Relaxed structures: CsTlO2

Biaxial strain was applied to CsTlO2 in the (0001) plane. Positive strain is tensile. The atoms and the rest of the lattice relaxed, so that the only stress is the imposed one.

CsTlO2 (R-3m), relaxed in LDA (our DFT code):
{"group": "R-3m", "cell": {"a": 3.493, "c": 19.622}, "sites": [["Cs", "3a", 0, 0, 0], ["O", "6c", 0, 0, 0.2248], ["Tl", "3b", 0, 0, 0.5]]}

CsTlO2 (R-3m), relaxed in r2SCAN+D3(BJ)-ATM (our DFT code):
{"group": "R-3m", "cell": {"a": 3.542, "c": 20.054}, "sites": [["Cs", "3a", 0, 0, 0], ["O", "6c", 0, 0, 0.2239], ["Tl", "3b", 0, 0, 0.5]]}

CsTlO2 (R-3m), -0.75% biaxial strain in the (0001) plane, relaxed in r2SCAN (our DFT code):
{"group": "R-3m", "cell": {"a": 3.525, "c": 20.207}, "sites": [["Cs", "3a", 0, 0, 0], ["O", "6c", 0, 0, 0.224], ["Tl", "3b", 0, 0, 0.5]]}

CsTlO2 (R-3m), -0.75% biaxial strain in the (0001) plane, relaxed in PBEsol (VASP):
{"group": "R-3m", "cell": {"a": 3.514, "c": 19.998}, "sites": [["Cs", "3a", 0, 0, 0], ["O", "6c", 0, 0, 0.2249], ["Tl", "3b", 0, 0, 0.5]]}

CsTlO2 (R-3m), -0.75% biaxial strain in the (0001) plane, relaxed in LDA (our DFT code):
{"group": "R-3m", "cell": {"a": 3.467, "c": 19.726}, "sites": [["Cs", "3a", 0, 0, 0], ["O", "6c", 0, 0, 0.2251], ["Tl", "3b", 0, 0, 0.5]]}

CsTlO2 (R-3m), -0.75% biaxial strain in the (0001) plane, relaxed in r2SCAN+D3(BJ)-ATM (our DFT code):
{"group": "R-3m", "cell": {"a": 3.516, "c": 20.148}, "sites": [["Cs", "3a", 0, 0, 0], ["O", "6c", 0, 0, 0.2241], ["Tl", "3b", 0, 0, 0.5]]}

CsTlO2 (R-3m), -1.5% biaxial strain in the (0001) plane, relaxed in r2SCAN (our DFT code):
{"group": "R-3m", "cell": {"a": 3.498, "c": 20.3}, "sites": [["Cs", "3a", 0, 0, 0], ["O", "6c", 0, 0, 0.2243], ["Tl", "3b", 0, 0, 0.5]]}

CsTlO2 (R-3m), -1.5% biaxial strain in the (0001) plane, relaxed in PBEsol (VASP):
{"group": "R-3m", "cell": {"a": 3.487, "c": 20.096}, "sites": [["Cs", "3a", 0, 0, 0], ["O", "6c", 0, 0, 0.2252], ["Tl", "3b", 0, 0, 0.5]]}

CsTlO2 (R-3m), -1.5% biaxial strain in the (0001) plane, relaxed in LDA (our DFT code):
{"group": "R-3m", "cell": {"a": 3.441, "c": 19.829}, "sites": [["Cs", "3a", 0, 0, 0], ["O", "6c", 0, 0, 0.2253], ["Tl", "3b", 0, 0, 0.5]]}

CsTlO2 (R-3m), -1.5% biaxial strain in the (0001) plane, relaxed in r2SCAN+D3(BJ)-ATM (our DFT code):
{"group": "R-3m", "cell": {"a": 3.489, "c": 20.243}, "sites": [["Cs", "3a", 0, 0, 0], ["O", "6c", 0, 0, 0.2244], ["Tl", "3b", 0, 0, 0.5]]}

CsTlO2 (R-3m), -2.25% biaxial strain in the (0001) plane, relaxed in r2SCAN (our DFT code):
{"group": "R-3m", "cell": {"a": 3.471, "c": 20.393}, "sites": [["Cs", "3a", 0, 0, 0], ["O", "6c", 0, 0, 0.2245], ["Tl", "3b", 0, 0, 0.5]]}

CsTlO2 (R-3m), -2.25% biaxial strain in the (0001) plane, relaxed in PBEsol (VASP):
{"group": "R-3m", "cell": {"a": 3.46, "c": 20.195}, "sites": [["Cs", "3a", 0, 0, 0], ["O", "6c", 0, 0, 0.2254], ["Tl", "3b", 0, 0, 0.5]]}

CsTlO2 (R-3m), -2.25% biaxial strain in the (0001) plane, relaxed in LDA (our DFT code):
{"group": "R-3m", "cell": {"a": 3.414, "c": 19.933}, "sites": [["Cs", "3a", 0, 0, 0], ["O", "6c", 0, 0, 0.2256], ["Tl", "3b", 0, 0, 0.5]]}

CsTlO2 (R-3m), -2.25% biaxial strain in the (0001) plane, relaxed in r2SCAN+D3(BJ)-ATM (our DFT code):
{"group": "R-3m", "cell": {"a": 3.462, "c": 20.338}, "sites": [["Cs", "3a", 0, 0, 0], ["O", "6c", 0, 0, 0.2247], ["Tl", "3b", 0, 0, 0.5]]}

CsTlO2 (R-3m), -2.25% biaxial strain in the (0001) plane, other dimensions held, relaxed in r2SCAN (our DFT code):
{"group": "R-3m", "cell": {"a": 3.471, "c": 20.114}, "sites": [["Cs", "3a", 0, 0, 0], ["O", "6c", 0, 0, 0.2247], ["Tl", "3b", 0, 0, 0.5]]}

CsTlO2 (R-3m), -2.25% biaxial strain in the (0001) plane, other dimensions held, relaxed in PBEsol (VASP):
{"group": "R-3m", "cell": {"a": 3.46, "c": 19.9}, "sites": [["Cs", "3a", 0, 0, 0], ["O", "6c", 0, 0, 0.2256], ["Tl", "3b", 0, 0, 0.5]]}

CsTlO2 (R-3m), -2.25% biaxial strain in the (0001) plane, other dimensions held, relaxed in LDA (our DFT code):
{"group": "R-3m", "cell": {"a": 3.414, "c": 19.622}, "sites": [["Cs", "3a", 0, 0, 0], ["O", "6c", 0, 0, 0.2258], ["Tl", "3b", 0, 0, 0.5]]}

CsTlO2 (R-3m), -2.25% biaxial strain in the (0001) plane, other dimensions held, relaxed in r2SCAN+D3(BJ)-ATM (our DFT code):
{"group": "R-3m", "cell": {"a": 3.462, "c": 20.054}, "sites": [["Cs", "3a", 0, 0, 0], ["O", "6c", 0, 0, 0.2249], ["Tl", "3b", 0, 0, 0.5]]}
